Relaxed crystal structures

AuZn2Bi (P63/mmc), relaxed in r2SCAN+rVV10:
{"group": "P6_3/mmc", "cell": {"a": 4.103, "c": 11.9}, "sites": [["Au", "2a", 0, 0, 0], ["Zn", "4f", "1/3", "2/3", 0.0893], ["Bi", "2b", 0, 0, 0.25]]}

AuZn2Bi (P-3m1), relaxed in r2SCAN+rVV10:
{"group": "P-3m1", "cell": {"a": 4.324, "c": 9.866}, "sites": [["Zn", "2d", "1/3", "2/3", 0.0561], ["Au", "2c", 0, 0, 0.1483], ["Zn", "2d", "2/3", "1/3", 0.2267], ["Bi", "2d", "1/3", "2/3", 0.3967]]}

AuZn2Bi (Cm), relaxed in r2SCAN+rVV10:
{"group": "Im", "cell": {"a": 5.094, "b": 4.323, "c": 146.32, "beta": 90.12}, "sites": [["Zn", "2a", 0.891, 0.5, 0.0039], ["Au", "2a", 0.2123, 0, 0.0046], ["Zn", "2a", 0.6823, 0, 0.0117], ["Zn", "2a", 0.336, 0.5, 0.0141], ["Au", "2a", 0.7985, 0.5, 0.0216], ["Zn", "2a", 0.1213, 0, 0.023], ["Zn", "2a", 0.6229, 0, 0.0313], ["Au", "2a", 0.3005, 0.5, 0.0326], ["Zn", "2a", 0.8313, 0.5, 0.0401], ["Zn", "2a", 0.1844, 0, 0.0424], ["Au", "2a", 0.7133, 0, 0.0497], ["Zn", "2a", 0.3869, 0.5, 0.0511], ["Zn", "2a", 0.8871, 0.5, 0.0596], ["Au", "2a", 0.2135, 0, 0.0609], ["Zn", "2a", 0.6855, 0, 0.0683], ["Zn", "2a", 0.3334, 0.5, 0.0705], ["Au", "2a", 0.8047, 0.5, 0.078], ["Zn", "2a", 0.132, 0, 0.0793], ["Zn", "2a", 0.6343, 0, 0.0878], ["Au", "2a", 0.307, 0.5, 0.0891], ["Zn", "2a", 0.8372, 0.5, 0.0966], ["Zn", "2a", 0.1907, 0, 0.0988], ["Au", "2a", 0.7209, 0, 0.1063], ["Zn", "2a", 0.3938, 0.5, 0.1076], ["Zn", "2a", 0.8936, 0.5, 0.1161], ["Au", "2a", 0.2212, 0, 0.1173], ["Zn", "2a", 0.6918, 0, 0.1249], ["Zn", "2a", 0.3381, 0.5, 0.127], ["Au", "2a", 0.8081, 0.5, 0.1346], ["Zn", "2a", 0.1357, 0, 0.1358], ["Zn", "2a", 0.6359, 0, 0.1443], ["Au", "2a", 0.3086, 0.5, 0.1456], ["Zn", "2a", 0.8387, 0.5, 0.1531], ["Zn", "2a", 0.1913, 0, 0.1552], ["Au", "2a", 0.7217, 0, 0.1628], ["Zn", "2a", 0.3941, 0.5, 0.164], ["Zn", "2a", 0.8956, 0.5, 0.1725], ["Au", "2a", 0.2233, 0, 0.1738], ["Zn", "2a", 0.6944, 0, 0.1814], ["Zn", "2a", 0.3423, 0.5, 0.1835], ["Au", "2a", 0.8144, 0.5, 0.191], ["Zn", "2a", 0.1418, 0, 0.1923], ["Zn", "2a", 0.6437, 0, 0.2009], ["Au", "2a", 0.3163, 0.5, 0.202], ["Zn", "2a", 0.8469, 0.5, 0.2096], ["Zn", "2a", 0.1989, 0, 0.2118], ["Au", "2a", 0.7285, 0, 0.2193], ["Zn", "2a", 0.4026, 0.5, 0.2205], ["Zn", "2a", 0.9027, 0.5, 0.2292], ["Au", "2a", 0.2301, 0, 0.2303], ["Zn", "2a", 0.699, 0, 0.2377], ["Zn", "2a", 0.3413, 0.5, 0.2401], ["Au", "2a", 0.8056, 0.5, 0.2479], ["Zn", "2a", 0.1298, 0, 0.2484], ["Zn", "2a", 0.6182, 0, 0.2567], ["Au", "2a", 0.2983, 0.5, 0.2587], ["Zn", "2a", 0.8237, 0.5, 0.2666], ["Zn", "2a", 0.134, 0, 0.2677], ["Au", "2a", 0.6504, 0, 0.275], ["Zn", "2a", 0.3383, 0.5, 0.2769], ["Bi", "2a", 0.8767, 0.5, 0.289], ["Bi", "2a", 0.3523, 0, 0.292], ["Bi", "2a", 0.6113, 0, 0.3135], ["Bi", "2a", 1.0237, 0.5, 0.3124], ["Bi", "2a", 1.1102, 0.5, 0.3341], ["Bi", "2a", 0.5274, 0, 0.3347], ["Bi", "2a", 0.6275, 0, 0.3571], ["Bi", "2a", 1.0398, 0.5, 0.3567], ["Bi", "2a", 0.1299, 0.5, 0.3785], ["Bi", "2a", 0.5444, 0, 0.3787], ["Bi", "2a", 0.6359, 0, 0.4009], ["Bi", "2a", 0.0504, 0.5, 0.4009], ["Bi", "2a", 0.1371, 0.5, 0.4228], ["Bi", "2a", 0.5498, 0, 0.4226], ["Bi", "2a", 0.6398, 0, 0.4449], ["Bi", "2a", 0.0559, 0.5, 0.4455], ["Bi", "2a", 0.1349, 0.5, 0.4671], ["Bi", "2a", 0.549, 0, 0.4663], ["Bi", "2a", 0.7206, 0, 0.4882], ["Bi", "2a", 0.1842, 0.5, 0.4906]]}

AuZn2Bi (P21/m), relaxed in r2SCAN+rVV10:
{"group": "P2_1/m", "cell": {"a": 46.074, "b": 4.349, "c": 8.157, "beta": 89.88}, "sites": [["Zn", "2e", 0.0129, 0.25, 0.6745], ["Zn", "2e", 0.0196, 0.25, 0.0172], ["Au", "2e", 0.0234, 0.25, 0.3467], ["Au", "2e", 0.0323, 0.75, 0.846], ["Zn", "2e", 0.0359, 0.75, 0.5177], ["Zn", "2e", 0.0424, 0.75, 0.1743], ["Zn", "2e", 0.0684, 0.25, 0.8222], ["Zn", "2e", 0.0754, 0.25, 0.4803], ["Au", "2e", 0.0789, 0.25, 0.1506], ["Au", "2e", 0.0881, 0.75, 0.6511], ["Zn", "2e", 0.0912, 0.75, 0.9791], ["Zn", "2e", 0.0979, 0.75, 0.3218], ["Zn", "2e", 0.1241, 0.25, 0.6737], ["Zn", "2e", 0.1307, 0.25, 0.0142], ["Au", "2e", 0.1345, 0.25, 0.3443], ["Au", "2e", 0.1437, 0.75, 0.8453], ["Zn", "2e", 0.1463, 0.75, 0.5169], ["Zn", "2e", 0.1531, 0.75, 0.1729], ["Zn", "2e", 0.1805, 0.25, 0.8209], ["Zn", "2e", 0.1863, 0.25, 0.4822], ["Au", "2e", 0.1906, 0.25, 0.1511], ["Au", "2e", 0.1991, 0.75, 0.6487], ["Zn", "2e", 0.2013, 0.75, 0.9774], ["Zn", "2e", 0.2073, 0.75, 0.3214], ["Zn", "2e", 0.2393, 0.25, 0.6701], ["Zn", "2e", 0.242, 0.25, 0.003], ["Au", "2e", 0.2484, 0.25, 0.3414], ["Au", "2e", 0.2544, 0.75, 0.8434], ["Zn", "2e", 0.2545, 0.75, 0.511], ["Zn", "2e", 0.2598, 0.75, 0.1636], ["Bi", "2e", 0.3095, 0.25, 0.1654], ["Bi", "2e", 0.3109, 0.75, 0.675], ["Bi", "2e", 0.3459, 0.25, 0.8383], ["Bi", "2e", 0.3457, 0.75, 0.3354], ["Bi", "2e", 0.3958, 0.25, 0.5419], ["Bi", "2e", 0.3961, 0.75, 0.0477], ["Bi", "2e", 0.432, 0.25, 0.2072], ["Bi", "2e", 0.4313, 0.75, 0.7064], ["Bi", "2e", 0.4824, 0.25, 0.9178], ["Bi", "2e", 0.482, 0.75, 0.4203]]}

AuZn2Bi (P4/mmm), relaxed in r2SCAN+rVV10:
{"group": "P4/mmm", "cell": {"a": 3.276, "c": 7.296}, "sites": [["Au", "1a", 0, 0, 0], ["Zn", "2h", 0.5, 0.5, 0.1894], ["Bi", "1b", 0, 0, 0.5]]}

AuZn2Bi (P4/nmm), relaxed in r2SCAN+rVV10:
{"group": "P4/nmm", "origin": 2, "cell": {"a": 4.182, "c": 9.498}, "sites": [["Au", "2c", 0.25, 0.25, 0.0107], ["Zn", "4f", 0.75, 0.25, 0.1859], ["Bi", "2c", 0.25, 0.25, 0.6185]]}

AuZn2Bi (P21/m), relaxed in r2SCAN+rVV10:
{"group": "P2_1/m", "cell": {"a": 5.004, "b": 4.354, "c": 75.366, "beta": 92.5}, "sites": [["Zn", "2e", 0.1754, 0.25, 0.0017], ["Au", "2e", 0.7103, 0.25, 0.0168], ["Zn", "2e", 0.3819, 0.75, 0.0192], ["Zn", "2e", 0.8924, 0.75, 0.0359], ["Au", "2e", 0.2237, 0.25, 0.0383], ["Zn", "2e", 0.7089, 0.25, 0.0533], ["Zn", "2e", 0.3624, 0.75, 0.0569], ["Au", "2e", 0.8482, 0.75, 0.0719], ["Zn", "2e", 0.1788, 0.25, 0.0743], ["Zn", "2e", 0.6902, 0.25, 0.0911], ["Au", "2e", 0.3632, 0.75, 0.0934], ["Zn", "2e", 0.8975, 0.75, 0.1084], ["Zn", "2e", 0.2492, 0.25, 0.112], ["Au", "2e", 0.7846, 0.25, 0.1271], ["Zn", "2e", 0.4578, 0.75, 0.1293], ["Zn", "2e", 0.9701, 0.75, 0.1459], ["Au", "2e", 0.3008, 0.25, 0.1487], ["Zn", "2e", 0.7855, 0.25, 0.1634], ["Zn", "2e", 0.437, 0.75, 0.1673], ["Au", "2e", 0.9213, 0.75, 0.1821], ["Zn", "2e", 0.2473, 0.25, 0.1845], ["Zn", "2e", 0.7509, 0.25, 0.2002], ["Au", "2e", 0.4326, 0.75, 0.2043], ["Zn", "2e", 0.961, 0.75, 0.219], ["Zn", "2e", 0.2831, 0.25, 0.2217], ["Au", "2e", 0.8119, 0.25, 0.2357], ["Zn", "2e", 0.5134, 0.75, 0.2411], ["Zn", "2e", 1.1406, 0.75, 0.2688], ["Au", "2e", 0.3548, 0.25, 0.2576], ["Zn", "2e", 0.8705, 0.25, 0.2711], ["Bi", "2e", 0.6633, 0.75, 0.2893], ["Bi", "2e", 0.9303, 0.75, 0.3274], ["Bi", "2e", 0.3501, 0.25, 0.3263], ["Bi", "2e", 0.8059, 0.75, 0.3712], ["Bi", "2e", 0.3833, 0.25, 0.3673], ["Bi", "2e", 0.8486, 0.75, 0.4123], ["Bi", "2e", 0.2706, 0.25, 0.4143], ["Bi", "2e", 0.7407, 0.75, 0.4578], ["Bi", "2e", 0.3179, 0.25, 0.4552], ["Bi", "2e", 0.7888, 0.75, 0.4988]]}

AuZn2Bi (P21/m), no spin, relaxed in r2SCAN+rVV10:
{"group": "P2_1/m", "cell": {"a": 27.986, "b": 4.362, "c": 8.105, "beta": 85.6}, "sites": [["Zn", "2e", 0.022, 0.25, 0.6703], ["Zn", "2e", 0.0327, 0.25, 0.0079], ["Au", "2e", 0.0382, 0.25, 0.3365], ["Au", "2e", 0.0536, 0.75, 0.8334], ["Zn", "2e", 0.0583, 0.75, 0.5025], ["Zn", "2e", 0.0693, 0.75, 0.1583], ["Zn", "2e", 0.1147, 0.25, 0.7919], ["Zn", "2e", 0.1243, 0.25, 0.4515], ["Au", "2e", 0.1313, 0.25, 0.1187], ["Au", "2e", 0.1454, 0.75, 0.6114], ["Zn", "2e", 0.1483, 0.75, 0.9412], ["Zn", "2e", 0.1598, 0.75, 0.2801], ["Zn", "2e", 0.2119, 0.25, 0.617], ["Zn", "2e", 0.2166, 0.25, 0.9496], ["Au", "2e", 0.2262, 0.25, 0.2848], ["Au", "2e", 0.2355, 0.75, 0.7844], ["Zn", "2e", 0.2379, 0.75, 0.4506], ["Zn", "2e", 0.2478, 0.75, 0.1014], ["Bi", "2e", 0.3283, 0.25, 0.098], ["Bi", "2e", 0.3305, 0.75, 0.6048], ["Bi", "2e", 0.388, 0.25, 0.7586], ["Bi", "2e", 0.3887, 0.75, 0.2589], ["Bi", "2e", 0.4702, 0.25, 0.4204], ["Bi", "2e", 0.4707, 0.75, 0.9231]]}

AuZn2Bi (Cm), no spin, relaxed in r2SCAN+rVV10:
{"group": "Im", "cell": {"a": 5.13, "b": 4.317, "c": 87.159, "beta": 90.21}, "sites": [["Zn", "2a", 0.891, 0.5, 0.0065], ["Au", "2a", 0.212, 0, 0.0074], ["Zn", "2a", 0.6795, 0, 0.0194], ["Zn", "2a", 0.3327, 0.5, 0.0235], ["Au", "2a", 0.7923, 0.5, 0.0361], ["Zn", "2a", 0.1151, 0, 0.0383], ["Zn", "2a", 0.6172, 0, 0.0523], ["Au", "2a", 0.2952, 0.5, 0.0543], ["Zn", "2a", 0.8291, 0.5, 0.067], ["Zn", "2a", 0.1825, 0, 0.0708], ["Au", "2a", 0.7146, 0, 0.0831], ["Zn", "2a", 0.3891, 0.5, 0.0854], ["Zn", "2a", 0.8907, 0.5, 0.0994], ["Au", "2a", 0.2157, 0, 0.1017], ["Zn", "2a", 0.6861, 0, 0.1142], ["Zn", "2a", 0.3335, 0.5, 0.1179], ["Au", "2a", 0.8042, 0.5, 0.1303], ["Zn", "2a", 0.1302, 0, 0.1328], ["Zn", "2a", 0.6337, 0, 0.1468], ["Au", "2a", 0.3084, 0.5, 0.1488], ["Zn", "2a", 0.8413, 0.5, 0.1613], ["Zn", "2a", 0.1958, 0, 0.1651], ["Au", "2a", 0.7279, 0, 0.1777], ["Zn", "2a", 0.4047, 0.5, 0.1799], ["Zn", "2a", 0.9033, 0.5, 0.1942], ["Au", "2a", 0.2292, 0, 0.1961], ["Zn", "2a", 0.6964, 0, 0.2084], ["Zn", "2a", 0.337, 0.5, 0.2126], ["Au", "2a", 0.7992, 0.5, 0.2255], ["Zn", "2a", 0.1213, 0, 0.2265], ["Zn", "2a", 0.6092, 0, 0.2401], ["Au", "2a", 0.2912, 0.5, 0.2437], ["Zn", "2a", 0.8189, 0.5, 0.2568], ["Zn", "2a", 0.1303, 0, 0.2589], ["Au", "2a", 0.6491, 0, 0.2709], ["Zn", "2a", 0.3381, 0.5, 0.2741], ["Bi", "2a", 0.8778, 0.5, 0.2942], ["Bi", "2a", 0.3476, 0, 0.2992], ["Bi", "2a", 0.6133, 0, 0.335], ["Bi", "2a", 0.0251, 0.5, 0.3337], ["Bi", "2a", 0.1114, 0.5, 0.3698], ["Bi", "2a", 0.5257, 0, 0.3703], ["Bi", "2a", 0.637, 0, 0.408], ["Bi", "2a", 0.0499, 0.5, 0.4086], ["Bi", "2a", 0.1332, 0.5, 0.4448], ["Bi", "2a", 0.5467, 0, 0.4436], ["Bi", "2a", 0.7209, 0, 0.4803], ["Bi", "2a", 0.1815, 0.5, 0.4843]]}

AuZn2Bi (P4/mmm), relaxed in r2SCAN+rVV10:
{"group": "P4/mmm", "cell": {"a": 3.28, "c": 139.827}, "sites": [["Au", "1a", 0, 0, 0], ["Zn", "2h", 0.5, 0.5, 0.0101], ["Zn", "2g", 0, 0, 0.0197], ["Au", "2h", 0.5, 0.5, 0.0297], ["Zn", "2g", 0, 0, 0.0398], ["Zn", "2h", 0.5, 0.5, 0.0494], ["Au", "2g", 0, 0, 0.0595], ["Zn", "2h", 0.5, 0.5, 0.0696], ["Zn", "2g", 0, 0, 0.0791], ["Au", "2h", 0.5, 0.5, 0.0892], ["Zn", "2g", 0, 0, 0.0993], ["Zn", "2h", 0.5, 0.5, 0.1088], ["Au", "2g", 0, 0, 0.1189], ["Zn", "2h", 0.5, 0.5, 0.129], ["Zn", "2g", 0, 0, 0.1386], ["Au", "2h", 0.5, 0.5, 0.1487], ["Zn", "2g", 0, 0, 0.1588], ["Zn", "2h", 0.5, 0.5, 0.1683], ["Au", "2g", 0, 0, 0.1784], ["Zn", "2h", 0.5, 0.5, 0.1885], ["Zn", "2g", 0, 0, 0.198], ["Au", "2h", 0.5, 0.5, 0.2081], ["Zn", "2g", 0, 0, 0.2182], ["Zn", "2h", 0.5, 0.5, 0.2277], ["Au", "2g", 0, 0, 0.2378], ["Zn", "2h", 0.5, 0.5, 0.2477], ["Zn", "2g", 0, 0, 0.2573], ["Au", "2h", 0.5, 0.5, 0.2673], ["Zn", "2g", 0, 0, 0.2771], ["Bi", "2h", 0.5, 0.5, 0.2919], ["Bi", "2h", 0.5, 0.5, 0.3154], ["Bi", "2h", 0.5, 0.5, 0.3383], ["Bi", "2h", 0.5, 0.5, 0.3616], ["Bi", "2h", 0.5, 0.5, 0.3844], ["Bi", "2h", 0.5, 0.5, 0.4078], ["Bi", "2h", 0.5, 0.5, 0.4306], ["Bi", "2h", 0.5, 0.5, 0.4539], ["Bi", "2h", 0.5, 0.5, 0.4769], ["Bi", "1d", 0.5, 0.5, 0.5]]}

AuZn2Bi (P21/m), relaxed in r2SCAN+rVV10:
{"group": "P2_1/m", "cell": {"a": 5.065, "b": 4.344, "c": 73.271, "beta": 91.82}, "sites": [["Au", "2e", 0.8916, 0.25, 0.0097], ["Zn", "2e", 0.579, 0.75, 0.0096], ["Zn", "2e", 0.0853, 0.75, 0.028], ["Au", "2e", 0.4026, 0.25, 0.0302], ["Zn", "2e", 0.8826, 0.25, 0.046], ["Zn", "2e", 0.5402, 0.75, 0.0495], ["Au", "2e", 1.0186, 0.75, 0.0647], ["Zn", "2e", 0.347, 0.25, 0.0673], ["Zn", "2e", 0.8529, 0.25, 0.0842], ["Au", "2e", 0.5254, 0.75, 0.0868], ["Zn", "2e", 0.0601, 0.75, 0.1019], ["Zn", "2e", 0.4172, 0.25, 0.106], ["Au", "2e", 0.9511, 0.25, 0.121], ["Zn", "2e", 0.6233, 0.75, 0.1237], ["Zn", "2e", 0.1311, 0.75, 0.1406], ["Au", "2e", 0.4597, 0.25, 0.1433], ["Zn", "2e", 0.9406, 0.25, 0.158], ["Zn", "2e", 0.5909, 0.75, 0.1623], ["Au", "2e", 1.0698, 0.75, 0.1774], ["Zn", "2e", 0.3956, 0.25, 0.1802], ["Zn", "2e", 0.9016, 0.25, 0.1965], ["Au", "2e", 0.58, 0.75, 0.1996], ["Zn", "2e", 0.1162, 0.75, 0.2139], ["Zn", "2e", 0.4743, 0.25, 0.2193], ["Au", "2e", 1.01, 0.25, 0.2337], ["Zn", "2e", 0.6933, 0.75, 0.2354], ["Zn", "2e", 0.2262, 0.75, 0.2518], ["Au", "2e", 0.5407, 0.25, 0.2573], ["Zn", "2e", 1.0597, 0.25, 0.2711], ["Zn", "2e", 0.7653, 0.75, 0.2708], ["Bi", "2e", 0.0635, 0.75, 0.3038], ["Bi", "2e", 0.5207, 0.25, 0.2986], ["Bi", "2e", 0.5316, 0.25, 0.3459], ["Bi", "2e", -0.0524, 0.75, 0.3485], ["Bi", "2e", 0.0634, 0.75, 0.3915], ["Bi", "2e", 0.4781, 0.25, 0.3886], ["Bi", "2e", 0.6024, 0.25, 0.4341], ["Bi", "2e", 0.0209, 0.75, 0.4367], ["Bi", "2e", 0.129, 0.75, 0.4797], ["Bi", "2e", 0.5409, 0.25, 0.4762]]}

AuZn2Bi (P21/m), relaxed in r2SCAN+rVV10:
{"group": "P2_1/m", "cell": {"a": 4.946, "b": 4.351, "c": 45.119, "beta": 91.55}, "sites": [["Au", "2e", 0.1651, 0.25, 0.3111], ["Au", "2e", 0.1915, 0.25, 0.496], ["Au", "2e", 0.2059, 0.25, 0.5607], ["Au", "2e", 0.2111, 0.25, 0.7457], ["Au", "2e", 0.6693, 0.25, 0.3473], ["Au", "2e", 0.7097, 0.25, 0.5959], ["Zn", "2e", 0.1126, 0.25, 0.2512], ["Zn", "2e", 0.1242, 0.25, 0.4362], ["Zn", "2e", 0.1537, 0.25, 0.3728], ["Zn", "2e", 0.16, 0.25, 0.6847], ["Zn", "2e", 0.1894, 0.25, 0.6218], ["Zn", "2e", 0.62, 0.25, 0.4076], ["Zn", "2e", 0.6442, 0.25, 0.2854], ["Zn", "2e", 0.6592, 0.25, 0.656], ["Zn", "2e", 0.6624, 0.25, 0.4702], ["Zn", "2e", 0.6853, 0.25, 0.7195], ["Zn", "2e", 0.6903, 0.25, 0.5344], ["Zn", "2e", 0.8156, 0.25, 0.783], ["Bi", "2e", 0.5818, 0.25, 0.2131], ["Bi", "2e", 0.6869, 0.25, 0.9291], ["Bi", "2e", 0.7132, 0.25, 0.9969], ["Bi", "2e", 0.7715, 0.25, 0.8437], ["Bi", "2e", 0.8105, 0.25, 0.1422], ["Bi", "2e", 0.8845, 0.25, 0.0742]]}
